Relaxed structures from a DFT study of In on Si's site at the C core of the basal 90° Shockley partial in SiC (P63mc)

They can include metastable forms and reference structures, such as a clean host or a free molecule. Learned potentials proposed many of the starting structures, and made any amorphous part.

The defect in the dipole's cell (C448InSi447, net moment 1 μB), relaxed in r2SCAN:
896
Lattice="19.5527 -20.1928 -1.5565 17.7566 20.1928 1.5522 0 0 12.3107" pbc="T T T"
C 8.889 -5.505 -0.064
C 17.569 -17.964 -0.013
Si 19.364 -17.341 -0.008
C 19.45 -15.448 -0.01
Si 15.939 -14.791 -0.012
Si 21.241 -14.824 -0.011
C 15.969 -12.904 -0.012
C 21.281 -12.921 -0.013
Si 14.207 -12.271 -0.012
Si 19.512 -12.287 -0.012
Si 24.852 -12.312 -0.019
C 14.205 -10.401 -0.013
C 19.52 -10.395 -0.011
C 24.864 -10.397 -0.014
Si 12.43 -9.787 -0.015
Si 17.743 -9.765 -0.011
Si 23.084 -9.757 -0.012
Si 28.433 -9.76 -0.016
C 12.412 -7.917 -0.02
C 17.721 -7.873 -0.01
C 23.076 -7.845 -0.009
C 28.441 -7.828 -0.009
Si 8.883 -7.351 -0.036
Si 14.171 -7.281 -0.012
Si 19.49 -7.242 -0.009
Si 24.857 -7.201 -0.008
Si 30.235 -7.207 -0.016
C 14.132 -5.407 -0.009
C 19.439 -5.352 -0.007
C 24.83 -5.286 -0.003
C 30.259 -5.286 -0.02
Si 10.644 -4.884 -0.021
Si 5.405 -4.815 -0.02
Si 15.877 -4.749 -0.006
Si 21.202 -4.708 -0.008
Si 32.08 -4.691 -0.011
Si 26.618 -4.624 0.029
C 10.653 -3.057 -0.011
C 5.48 -2.934 -0.016
C 15.782 -2.863 0.002
C 21.092 -2.812 -0.01
C 32.158 -2.783 -0.016
Si 13.996 -2.258 0.005
Si 3.782 -2.241 0.011
Si 19.27 -2.199 -0.005
Si 24.65 -2.124 0.012
Si 30.373 -2.114 -0.028
C 13.809 -0.383 0.035
C 19.069 -0.314 -0.001
C 35.997 -0.304 -0.004
C 26.567 -2.685 0.087
C 4.034 -0.35 0.073
Si 5.911 0.24 0.121
Si 12.019 0.216 0.107
C 11.826 2.057 0.171
Si 27.184 0.545 0.352
Si 9.409 0.203 1.196
C 8.069 -3.028 1.36
Si 25.073 0.537 1.417
C 8.971 2.094 1.406
C 20.217 -17.979 1.535
Si 22.028 -17.362 1.539
C 22.113 -15.465 1.53
C 16.802 -15.431 1.527
Si 23.918 -14.851 1.522
Si 18.582 -14.806 1.527
C 13.326 -12.882 1.527
C 18.621 -12.911 1.526
C 23.95 -12.938 1.522
Si 16.857 -12.279 1.526
Si 22.178 -12.296 1.525
C 11.549 -10.41 1.525
C 16.859 -10.397 1.527
C 22.19 -10.394 1.527
C 27.54 -10.407 1.522
Si 9.773 -9.805 1.523
Si 15.085 -9.774 1.526
Si 20.409 -9.762 1.528
Si 25.761 -9.757 1.525
C 9.765 -7.943 1.51
C 15.064 -7.893 1.525
C 20.392 -7.862 1.53
C 25.762 -7.832 1.529
Si 11.529 -7.323 1.525
Si 16.825 -7.256 1.529
Si 22.167 -7.228 1.53
Si 27.549 -7.192 1.534
C 6.255 -5.458 1.516
C 11.508 -5.465 1.528
C 16.775 -5.372 1.533
C 22.121 -5.331 1.532
C 27.556 -5.268 1.546
Si 8.029 -4.875 1.456
Si 13.242 -4.787 1.53
Si 18.528 -4.727 1.532
Si 23.893 -4.68 1.534
Si 29.382 -4.66 1.532
C 2.88 -2.873 1.542
C 13.169 -2.901 1.543
C 18.42 -2.834 1.536
C 23.781 -2.782 1.535
C 29.451 -2.758 1.533
Si 6.369 -2.359 1.524
Si 11.392 -2.318 1.53
Si 16.615 -2.217 1.543
Si 21.942 -2.178 1.533
Si 33.112 -2.176 1.528
C 21.706 -0.294 1.53
C 33.347 -0.281 1.505
Si 19.901 0.329 1.541
Si 35.155 0.339 1.527
Si 29.926 0.403 1.518
C 19.738 2.221 1.543
Si 10.783 2.744 1.539
Si 21.475 2.868 1.54
Si 31.858 2.9 1.543
C 5.241 4.697 1.537
C 10.693 4.66 1.528
C 16.08 4.715 1.544
C 21.403 4.751 1.545
C 31.919 4.782 1.542
Si 7.057 5.305 1.505
Si 12.472 5.314 1.535
Si 17.844 5.358 1.543
Si 23.15 5.407 1.55
Si 28.428 5.464 1.547
C 7.073 7.232 1.528
C 12.445 7.233 1.539
C 17.804 7.253 1.544
C 23.122 7.283 1.546
C 28.427 7.324 1.542
Si 10.654 7.865 1.542
Si 16.015 7.87 1.544
Si 21.343 7.889 1.544
Si 26.652 7.92 1.547
C 10.661 9.784 1.546
C 16.009 9.767 1.545
C 21.33 9.766 1.542
C 26.645 9.777 1.537
Si 14.231 10.406 1.546
Si 19.558 10.396 1.543
Si 24.868 10.385 1.539
C 14.252 12.314 1.548
C 19.571 12.287 1.544
C 24.866 12.25 1.534
Si 16.04 12.93 1.547
Si 21.346 12.898 1.542
C 16.093 14.826 1.549
C 21.385 14.778 1.543
Si 17.889 15.449 1.549
Si 27.657 -2.103 1.601
C 11.15 -0.447 1.606
C 1.331 -0.318 1.552
C 16.41 -0.334 1.562
Si 3.14 0.302 1.57
Si 14.587 0.287 1.587
C 3.33 2.194 1.557
C 14.435 2.18 1.572
C 30.082 2.291 1.556
C 24.92 2.384 1.551
Si 5.158 2.795 1.552
Si 16.18 2.823 1.557
Si 26.666 2.999 1.597
C 26.668 4.848 1.571
C 17.997 17.346 1.556
Si 16.25 17.993 1.553
C 28.153 -0.241 1.717
C 6.736 -0.525 1.756
C 8.272 -0.527 2.467
Si 8.806 -2.357 2.904
Si 8.882 -7.339 3.044
C 8.876 -5.483 3.019
Si 24.685 -2.126 3.044
C 24.417 -0.24 3.002
C 30.797 -0.249 3.017
Si 7.946 2.716 2.966
C 7.954 4.642 3.025
C 17.563 -17.963 3.065
Si 19.357 -17.339 3.068
C 19.446 -15.447 3.066
Si 15.949 -14.779 3.067
Si 21.238 -14.821 3.065
C 15.976 -12.896 3.067
C 21.278 -12.919 3.064
Si 14.209 -12.274 3.068
Si 19.51 -12.287 3.066
Si 24.855 -12.314 3.058
C 14.207 -10.404 3.066
C 19.519 -10.395 3.067
C 24.866 -10.399 3.063
Si 12.432 -9.792 3.063
Si 17.742 -9.766 3.067
Si 23.085 -9.758 3.066
Si 28.434 -9.763 3.064
C 12.419 -7.927 3.058
C 17.72 -7.874 3.068
C 23.076 -7.846 3.068
C 28.442 -7.83 3.073
Si 14.174 -7.282 3.063
Si 19.489 -7.242 3.069
Si 24.859 -7.203 3.068
Si 30.235 -7.207 3.075
C 14.134 -5.408 3.064
C 19.437 -5.353 3.071
C 24.832 -5.29 3.069
C 30.26 -5.287 3.084
Si 5.408 -4.818 3.064
Si 10.616 -4.835 3.05
Si 15.874 -4.746 3.071
Si 21.201 -4.71 3.071
Si 32.085 -4.698 3.074
Si 26.621 -4.627 3.074
C 5.491 -2.941 3.072
C 10.571 -2.948 3.059
C 15.774 -2.854 3.078
C 21.087 -2.816 3.072
C 32.175 -2.799 3.079
C 26.573 -2.689 3.075
Si 3.781 -2.248 3.08
Si 13.979 -2.246 3.085
Si 19.268 -2.2 3.075
Si 30.405 -2.119 3.07
C 3.964 -0.35 3.11
C 13.707 -0.367 3.141
C 19.063 -0.316 3.076
C 35.99 -0.302 3.076
Si 5.762 0.241 3.145
Si 0.496 0.322 3.094
Si 17.259 0.312 3.089
Si 22.556 0.362 3.05
Si 32.556 0.368 3.055
C 6.059 2.131 3.067
C 11.668 2.116 3.115
C 17.097 2.204 3.09
C 22.365 2.247 3.08
C 32.702 2.257 3.077
C 27.528 2.377 3.144
Si 13.464 2.776 3.092
Si 18.84 2.845 3.083
Si 24.075 2.934 3.101
Si 34.481 2.874 3.076
Si 29.279 3.004 3.09
C 13.383 4.68 3.08
C 18.751 4.732 3.082
C 24.036 4.802 3.099
C 29.3 4.852 3.082
Si 9.765 5.275 3.061
Si 15.161 5.333 3.082
Si 20.505 5.376 3.083
Si 25.785 5.45 3.105
Si 31.071 5.44 3.081
C 9.759 7.21 3.077
C 15.125 7.239 3.082
C 20.468 7.264 3.083
C 25.773 7.312 3.089
Si 7.979 7.859 3.069
Si 13.333 7.859 3.081
Si 18.685 7.879 3.082
Si 23.996 7.906 3.085
Si 29.312 7.923 3.081
C 13.334 9.77 3.084
C 18.674 9.766 3.082
C 23.984 9.77 3.079
Si 11.555 10.421 3.083
Si 16.899 10.399 3.083
Si 22.211 10.392 3.08
C 11.569 12.348 3.086
C 16.919 12.299 3.085
C 22.216 12.27 3.08
Si 18.699 12.918 3.084
Si 23.99 12.869 3.073
Si 13.367 12.952 3.085
C 18.75 14.808 3.087
C 13.409 14.855 3.086
Si 20.536 15.427 3.085
Si 15.22 15.467 3.087
C 15.321 17.367 3.089
Si 18.905 17.979 3.095
Si 11.818 0.216 3.191
Si 27.865 0.571 3.428
Si 8.338 0.212 4.292
C 8.053 -3.009 4.494
Si 29.979 0.543 4.487
C 8.793 2.08 4.503
C 20.214 -17.978 4.604
Si 22.023 -17.358 4.605
C 22.112 -15.463 4.601
C 16.8 -15.433 4.606
Si 18.582 -14.807 4.607
Si 23.917 -14.849 4.595
C 13.323 -12.888 4.606
C 18.621 -12.912 4.606
C 23.949 -12.937 4.595
Si 16.857 -12.279 4.606
Si 22.177 -12.296 4.602
C 11.55 -10.41 4.603
C 16.859 -10.397 4.606
C 22.19 -10.394 4.604
C 27.539 -10.409 4.6
Si 9.774 -9.806 4.598
Si 15.085 -9.773 4.605
Si 20.409 -9.761 4.605
Si 25.761 -9.757 4.603
C 9.766 -7.946 4.583
C 15.063 -7.891 4.604
C 20.393 -7.86 4.607
C 25.76 -7.83 4.608
Si 11.529 -7.323 4.589
Si 16.824 -7.255 4.606
Si 22.17 -7.225 4.607
Si 27.544 -7.183 4.612
C 6.255 -5.464 4.596
C 11.508 -5.463 4.582
C 16.773 -5.371 4.609
C 22.128 -5.326 4.608
C 27.534 -5.244 4.624
Si 8.019 -4.868 4.555
Si 13.248 -4.797 4.603
Si 18.527 -4.726 4.61
Si 23.904 -4.673 4.607
Si 29.337 -4.61 4.609
C 2.884 -2.866 4.62
C 13.183 -2.92 4.613
C 18.416 -2.834 4.613
C 23.816 -2.766 4.6
C 29.334 -2.631 4.605
Si 11.412 -2.368 4.626
Si 6.373 -2.299 4.608
Si 16.613 -2.216 4.617
Si 21.955 -2.176 4.604
Si 33.123 -2.176 4.609
C 1.349 -0.317 4.641
C 16.416 -0.332 4.625
C 21.711 -0.294 4.584
C 33.349 -0.282 4.606
Si 14.6 0.287 4.642
Si 19.903 0.329 4.605
Si 35.152 0.339 4.616
Si 25.121 0.393 4.595
C 3.356 2.189 4.633
C 14.413 2.179 4.625
C 19.74 2.22 4.618
C 24.964 2.286 4.63
C 30.135 2.389 4.621
Si 10.69 2.681 4.603
Si 5.199 2.781 4.627
Si 16.173 2.823 4.622
Si 21.473 2.869 4.618
Si 31.891 2.941 4.618
C 10.656 4.62 4.611
C 5.252 4.688 4.615
C 16.08 4.714 4.62
C 21.402 4.752 4.621
C 26.666 4.835 4.647
C 31.938 4.809 4.619
Si 7.066 5.29 4.588
Si 12.455 5.291 4.617
Si 17.845 5.357 4.62
Si 23.144 5.419 4.626
Si 28.428 5.453 4.63
C 7.079 7.222 4.604
C 12.438 7.216 4.618
C 17.804 7.252 4.621
C 23.119 7.291 4.623
C 28.428 7.317 4.622
Si 10.653 7.851 4.615
Si 16.015 7.869 4.62
Si 21.342 7.892 4.621
Si 26.653 7.918 4.625
C 10.659 9.775 4.619
C 16.009 9.766 4.621
C 21.329 9.767 4.62
C 26.644 9.775 4.615
Si 14.231 10.404 4.621
Si 19.558 10.397 4.621
Si 24.869 10.386 4.617
C 14.251 12.314 4.623
C 19.571 12.287 4.622
C 24.866 12.253 4.611
Si 16.04 12.93 4.623
Si 21.346 12.898 4.62
C 16.092 14.826 4.625
C 21.386 14.778 4.621
Si 17.889 15.451 4.626
C 17.996 17.349 4.633
Si 16.248 17.994 4.63
Si 27.386 -2.074 4.668
C 6.588 -0.404 4.687
Si 3.173 0.298 4.666
Si 26.67 2.98 4.671
C 11.024 -0.543 4.836
C 26.899 -0.234 4.78
C 9.48 -0.561 5.512
Si 8.972 -2.388 5.969
C 17.569 -17.964 6.142
Si 19.363 -17.341 6.145
C 19.449 -15.448 6.144
Si 15.939 -14.792 6.144
Si 21.241 -14.824 6.143
C 15.969 -12.904 6.144
C 21.281 -12.921 6.142
Si 14.207 -12.272 6.143
Si 19.512 -12.287 6.143
Si 24.852 -12.312 6.135
C 14.205 -10.401 6.143
C 19.52 -10.395 6.144
C 24.864 -10.397 6.141
Si 12.43 -9.788 6.141
Si 17.743 -9.764 6.144
Si 23.084 -9.757 6.143
Si 28.433 -9.76 6.139
C 12.412 -7.917 6.137
C 17.721 -7.873 6.145
C 23.076 -7.845 6.146
C 28.441 -7.828 6.146
Si 8.882 -7.353 6.119
Si 14.171 -7.281 6.143
Si 19.49 -7.241 6.146
Si 24.857 -7.201 6.147
Si 30.235 -7.207 6.138
C 8.887 -5.508 6.091
C 14.131 -5.407 6.146
C 19.439 -5.351 6.148
C 30.259 -5.286 6.134
Si 10.643 -4.891 6.135
Si 5.406 -4.813 6.133
Si 15.875 -4.747 6.149
Si 21.202 -4.708 6.147
Si 32.08 -4.691 6.144
C 10.649 -3.066 6.144
C 5.484 -2.929 6.134
C 21.092 -2.812 6.145
C 32.158 -2.783 6.139
Si 30.373 -2.114 6.127
C 24.258 -0.261 6.106
C 35.997 -0.303 6.15
C 30.638 -0.219 6.081
Si 22.5 0.356 6.134
Si 32.498 0.375 6.126
C 11.693 2.119 6.12
Si 7.955 2.718 6.095
C 7.957 4.644 6.127
Si 9.765 5.278 6.149
Si 7.979 7.859 6.147
C 24.83 -5.286 6.152
Si 26.618 -4.625 6.184
C 15.777 -2.857 6.157
C 26.567 -2.685 6.242
Si 13.988 -2.252 6.16
Si 3.785 -2.239 6.165
Si 19.27 -2.199 6.15
Si 24.65 -2.124 6.167
C 13.79 -0.367 6.184
C 4.044 -0.347 6.225
C 19.07 -0.314 6.153
Si 11.987 0.227 6.225
Si 0.49 0.324 6.166
Si 17.252 0.312 6.165
C 6.088 2.14 6.182
C 17.093 2.204 6.158
C 22.357 2.247 6.154
C 32.692 2.258 6.155
C 27.517 2.357 6.222
Si 13.474 2.789 6.154
Si 18.839 2.843 6.157
Si 24.071 2.938 6.153
Si 34.478 2.871 6.158
Si 29.27 2.955 6.175
C 13.387 4.687 6.157
C 18.751 4.73 6.159
C 24.034 4.803 6.159
C 29.294 4.823 6.167
Si 15.163 5.336 6.158
Si 20.505 5.375 6.16
Si 25.785 5.448 6.179
Si 31.065 5.43 6.159
C 9.759 7.212 6.151
C 15.127 7.241 6.158
C 20.468 7.263 6.16
C 25.772 7.311 6.166
Si 13.334 7.858 6.158
Si 18.685 7.879 6.16
Si 23.995 7.906 6.162
Si 29.312 7.924 6.159
C 13.336 9.768 6.157
C 18.674 9.766 6.16
C 23.985 9.77 6.157
Si 11.557 10.417 6.157
Si 16.899 10.399 6.16
Si 22.211 10.391 6.158
C 11.575 12.337 6.162
C 16.918 12.299 6.162
C 22.216 12.269 6.157
Si 13.369 12.949 6.163
Si 18.699 12.919 6.161
Si 23.99 12.866 6.152
C 18.75 14.809 6.164
C 13.415 14.851 6.167
Si 20.537 15.43 6.163
Si 15.223 15.466 6.166
C 15.327 17.365 6.169
Si 18.908 17.98 6.174
Si 5.927 0.243 6.277
Si 27.184 0.545 6.508
Si 9.402 0.2 7.367
C 8.066 -3.032 7.515
Si 8.028 -4.878 7.611
Si 25.073 0.537 7.573
C 8.968 2.09 7.575
C 20.218 -17.981 7.687
Si 22.028 -17.363 7.689
C 22.113 -15.466 7.683
C 16.803 -15.431 7.682
Si 23.918 -14.853 7.676
Si 18.583 -14.807 7.682
C 13.326 -12.882 7.683
C 18.621 -12.912 7.682
C 23.951 -12.939 7.676
Si 16.857 -12.279 7.682
Si 22.179 -12.296 7.681
C 11.549 -10.41 7.681
C 16.86 -10.398 7.682
C 22.19 -10.394 7.682
C 27.535 -10.398 7.677
Si 9.773 -9.805 7.678
Si 15.085 -9.774 7.682
Si 20.409 -9.762 7.683
Si 25.759 -9.753 7.68
C 9.765 -7.943 7.666
C 15.064 -7.893 7.681
C 20.392 -7.862 7.685
C 25.76 -7.829 7.685
Si 11.529 -7.323 7.681
Si 16.825 -7.256 7.684
Si 22.167 -7.228 7.685
Si 27.548 -7.191 7.689
C 6.254 -5.459 7.67
C 11.508 -5.465 7.685
C 16.775 -5.372 7.686
C 22.121 -5.331 7.687
C 27.556 -5.267 7.701
Si 13.242 -4.787 7.684
Si 18.528 -4.727 7.687
Si 23.893 -4.679 7.688
Si 29.382 -4.66 7.688
C 2.88 -2.873 7.694
C 13.168 -2.901 7.697
C 18.419 -2.834 7.69
C 23.781 -2.782 7.69
C 29.451 -2.758 7.688
Si 6.367 -2.361 7.68
Si 11.391 -2.319 7.678
Si 16.615 -2.217 7.697
Si 21.942 -2.178 7.688
Si 33.112 -2.176 7.683
C 11.15 -0.447 7.738
C 1.33 -0.318 7.704
C 16.409 -0.333 7.712
C 21.706 -0.294 7.685
C 33.347 -0.281 7.66
Si 3.139 0.302 7.719
Si 14.586 0.288 7.736
Si 19.901 0.329 7.695
Si 35.155 0.339 7.682
Si 29.927 0.402 7.674
C 3.325 2.194 7.697
C 14.429 2.181 7.69
C 19.737 2.221 7.698
C 30.082 2.291 7.711
C 24.92 2.384 7.707
Si 10.78 2.743 7.659
Si 5.151 2.795 7.687
Si 16.177 2.823 7.693
Si 21.475 2.868 7.696
Si 31.858 2.9 7.698
C 5.24 4.698 7.687
C 10.692 4.66 7.689
C 16.08 4.715 7.697
C 21.403 4.75 7.7
C 26.668 4.848 7.727
C 31.92 4.782 7.698
Si 7.056 5.305 7.666
Si 12.471 5.315 7.7
Si 17.843 5.357 7.698
Si 23.149 5.407 7.705
Si 28.428 5.463 7.702
C 7.073 7.232 7.68
C 12.445 7.233 7.698
C 17.804 7.253 7.698
C 23.122 7.283 7.702
C 28.428 7.324 7.697
Si 10.654 7.865 7.689
Si 16.015 7.87 7.698
Si 21.343 7.889 7.699
Si 26.652 7.92 7.702
C 10.661 9.784 7.693
C 16.009 9.767 7.698
C 21.33 9.765 7.697
C 26.645 9.777 7.693
Si 14.231 10.406 7.697
Si 19.558 10.397 7.698
Si 24.867 10.384 7.695
C 24.865 12.249 7.69
C 14.252 12.314 7.7
C 19.571 12.287 7.699
Si 16.04 12.93 7.701
Si 21.346 12.899 7.697
C 16.093 14.826 7.704
C 21.386 14.779 7.698
Si 17.889 15.449 7.704
C 17.997 17.346 7.71
Si 16.25 17.994 7.707
Si 27.657 -2.103 7.756
Si 26.667 2.999 7.753
C 6.731 -0.528 7.91
C 28.153 -0.241 7.873
C 8.262 -0.535 8.63
Si 8.802 -2.357 9.06
C 11.79 2.053 9.072
Si 7.877 2.706 9.119
C 17.566 -17.964 9.221
Si 19.36 -17.34 9.224
C 19.447 -15.448 9.222
Si 15.949 -14.779 9.222
Si 21.239 -14.823 9.221
C 15.976 -12.897 9.222
C 21.28 -12.92 9.219
Si 14.209 -12.274 9.223
Si 19.511 -12.287 9.221
Si 24.857 -12.313 9.213
C 14.207 -10.404 9.221
C 19.519 -10.396 9.222
C 24.865 -10.397 9.219
Si 12.432 -9.792 9.219
Si 17.742 -9.766 9.222
Si 23.084 -9.758 9.221
Si 28.433 -9.758 9.22
C 12.419 -7.927 9.214
C 17.721 -7.875 9.223
C 23.076 -7.845 9.223
C 28.441 -7.826 9.229
Si 8.882 -7.338 9.2
Si 14.174 -7.282 9.218
Si 19.489 -7.242 9.224
Si 24.857 -7.201 9.223
Si 30.234 -7.207 9.231
C 8.877 -5.481 9.175
C 14.135 -5.408 9.22
C 19.437 -5.353 9.226
C 24.832 -5.288 9.224
C 30.26 -5.286 9.239
Si 5.405 -4.821 9.218
Si 10.616 -4.828 9.206
Si 15.876 -4.747 9.226
Si 21.201 -4.71 9.226
Si 32.085 -4.698 9.23
Si 26.621 -4.626 9.229
C 5.485 -2.948 9.224
C 10.572 -2.937 9.214
C 15.779 -2.858 9.233
C 21.087 -2.816 9.227
C 32.176 -2.799 9.234
C 26.573 -2.689 9.23
Si 3.776 -2.251 9.234
Si 13.987 -2.252 9.24
Si 19.268 -2.2 9.23
Si 24.685 -2.126 9.2
Si 30.405 -2.119 9.226
C 19.061 -0.316 9.229
C 35.99 -0.302 9.231
C 24.416 -0.24 9.158
C 30.798 -0.249 9.172
Si 0.495 0.321 9.248
Si 17.255 0.312 9.242
Si 22.555 0.362 9.206
Si 32.557 0.368 9.211
C 6.005 2.128 9.198
C 17.086 2.204 9.238
C 22.363 2.247 9.236
C 32.703 2.257 9.232
Si 13.479 2.775 9.223
Si 18.833 2.844 9.235
Si 34.482 2.874 9.232
Si 29.279 3.004 9.245
C 7.951 4.642 9.182
C 13.385 4.686 9.238
C 18.749 4.731 9.236
C 29.3 4.852 9.237
Si 9.762 5.316 9.221
Si 15.159 5.335 9.238
Si 20.504 5.376 9.238
Si 31.071 5.44 9.236
C 9.747 7.245 9.213
C 15.129 7.243 9.236
C 20.468 7.263 9.238
C 25.772 7.312 9.245
Si 7.975 7.873 9.221
Si 13.339 7.872 9.237
Si 18.685 7.879 9.237
Si 23.995 7.906 9.24
Si 29.312 7.923 9.237
C 13.336 9.779 9.235
C 18.674 9.766 9.237
C 23.984 9.77 9.235
Si 11.554 10.422 9.236
Si 16.898 10.399 9.238
Si 22.211 10.391 9.236
C 11.568 12.349 9.24
C 16.918 12.299 9.239
C 22.216 12.27 9.235
Si 18.698 12.918 9.239
Si 23.989 12.868 9.228
Si 13.366 12.951 9.239
C 18.75 14.808 9.241
C 13.409 14.854 9.241
Si 20.536 15.426 9.239
Si 15.22 15.467 9.242
C 15.321 17.367 9.244
Si 18.905 17.978 9.249
C 3.95 -0.355 9.262
C 13.726 -0.381 9.289
Si 5.743 0.236 9.295
Si 11.858 0.216 9.307
C 27.529 2.377 9.3
Si 24.074 2.934 9.257
C 24.036 4.801 9.254
Si 25.785 5.45 9.26
Si 27.865 0.57 9.584
Si 8.282 0.192 10.456
Si 29.979 0.543 10.642
C 9.766 -7.945 10.739
Si 11.529 -7.32 10.744
C 11.508 -5.46 10.737
Si 8.018 -4.866 10.711
C 8.048 -3.008 10.651
C 21.709 -0.294 10.739
C 8.534 2.012 10.659
Si 7.065 5.292 10.743
C 20.217 -17.979 10.763
Si 22.026 -17.36 10.767
C 22.113 -15.465 10.759
C 16.801 -15.433 10.761
Si 23.918 -14.852 10.752
Si 18.583 -14.808 10.762
C 13.323 -12.888 10.761
C 18.621 -12.912 10.761
C 23.951 -12.938 10.752
Si 16.857 -12.279 10.762
Si 22.179 -12.296 10.757
C 11.55 -10.409 10.758
C 16.859 -10.397 10.762
C 22.19 -10.394 10.76
C 27.534 -10.399 10.755
Si 9.774 -9.805 10.753
Si 15.085 -9.772 10.76
Si 20.409 -9.761 10.761
Si 25.759 -9.752 10.758
C 15.063 -7.891 10.759
C 20.393 -7.86 10.762
C 25.758 -7.827 10.763
Si 16.825 -7.256 10.762
Si 22.17 -7.225 10.762
Si 27.543 -7.182 10.768
C 6.254 -5.464 10.752
C 16.775 -5.373 10.765
C 22.127 -5.325 10.764
C 27.533 -5.243 10.78
Si 13.248 -4.795 10.759
Si 18.528 -4.727 10.765
Si 23.904 -4.672 10.763
Si 29.338 -4.61 10.764
C 2.882 -2.868 10.776
C 13.186 -2.919 10.769
C 18.418 -2.835 10.769
C 23.815 -2.766 10.755
C 29.334 -2.631 10.761
Si 11.418 -2.351 10.782
Si 6.36 -2.31 10.763
Si 16.615 -2.218 10.773
Si 21.954 -2.176 10.759
Si 33.123 -2.176 10.765
Si 27.386 -2.074 10.823
C 6.551 -0.43 10.841
C 1.345 -0.319 10.796
C 16.419 -0.334 10.78
C 33.35 -0.282 10.762
Si 3.167 0.296 10.822
Si 14.602 0.284 10.798
Si 19.899 0.329 10.76
Si 35.154 0.339 10.772
Si 25.12 0.393 10.75
C 3.346 2.186 10.789
C 14.414 2.176 10.781
C 19.733 2.22 10.773
C 24.963 2.286 10.786
C 30.136 2.389 10.776
In 10.621 2.651 10.779
Si 5.182 2.778 10.781
Si 16.168 2.823 10.777
Si 21.468 2.868 10.773
Si 31.891 2.941 10.773
Si 26.669 2.98 10.827
C 5.249 4.686 10.77
C 16.08 4.715 10.776
C 10.66 4.844 10.765
C 21.4 4.751 10.776
C 26.666 4.835 10.802
C 31.938 4.809 10.774
Si 12.454 5.332 10.772
Si 17.843 5.357 10.776
Si 23.143 5.419 10.782
Si 28.428 5.453 10.785
C 7.08 7.228 10.76
C 12.457 7.252 10.774
C 17.805 7.253 10.776
C 23.119 7.291 10.779
C 28.427 7.317 10.778
Si 10.653 7.854 10.77
Si 16.016 7.871 10.775
Si 21.341 7.892 10.777
Si 26.653 7.918 10.781
C 10.658 9.781 10.774
C 16.009 9.768 10.776
C 21.329 9.767 10.775
C 26.644 9.775 10.771
Si 14.23 10.408 10.776
Si 19.557 10.397 10.776
Si 24.869 10.387 10.772
C 14.251 12.317 10.778
C 19.57 12.286 10.777
C 24.867 12.254 10.767
Si 16.04 12.931 10.778
Si 21.345 12.897 10.775
C 16.092 14.827 10.78
C 21.384 14.776 10.776
Si 17.889 15.45 10.781
C 17.996 17.349 10.787
Si 16.248 17.994 10.785
C 26.898 -0.234 10.936
C 11.044 -0.52 10.996
C 9.481 -0.549 11.659
Si 8.975 -2.38 12.121
C 30.638 -0.219 12.237
C 24.257 -0.261 12.261
Si 0.49 0.323 12.324
Si 17.25 0.312 12.323
Si 22.499 0.356 12.289
Si 32.498 0.375 12.282
C 17.084 2.204 12.32
C 22.356 2.247 12.308
C 32.693 2.258 12.311
Si 7.901 2.709 12.25
Si 13.5 2.786 12.338
Si 18.833 2.842 12.315
Si 24.07 2.937 12.308
Si 34.479 2.871 12.313
Si 29.27 2.955 12.33
C 7.955 4.645 12.28
C 13.39 4.692 12.31
C 18.749 4.73 12.315
C 24.034 4.803 12.314
C 29.294 4.823 12.323
Si 9.762 5.321 12.299
Si 15.162 5.338 12.313
Si 20.504 5.375 12.316
Si 25.785 5.448 12.334
Si 31.065 5.43 12.315
C 9.748 7.248 12.326
C 15.131 7.244 12.315
C 20.468 7.263 12.316
C 25.772 7.311 12.321
Si 7.975 7.873 12.306
Si 13.34 7.871 12.312
Si 18.685 7.879 12.315
Si 23.995 7.906 12.317
Si 29.312 7.924 12.314
C 13.338 9.777 12.317
C 18.673 9.766 12.315
C 23.985 9.77 12.312
Si 11.556 10.417 12.314
Si 16.898 10.399 12.316
Si 22.211 10.391 12.313
C 11.574 12.338 12.318
C 16.917 12.299 12.318
C 22.216 12.269 12.313
Si 13.369 12.949 12.32
Si 18.698 12.918 12.317
Si 23.99 12.866 12.307
C 18.75 14.809 12.319
C 13.415 14.851 12.323
Si 20.536 15.428 12.318
Si 15.223 15.465 12.321
C 15.328 17.365 12.325
Si 18.906 17.979 12.33
C 6.049 2.137 12.356
C 27.517 2.357 12.377
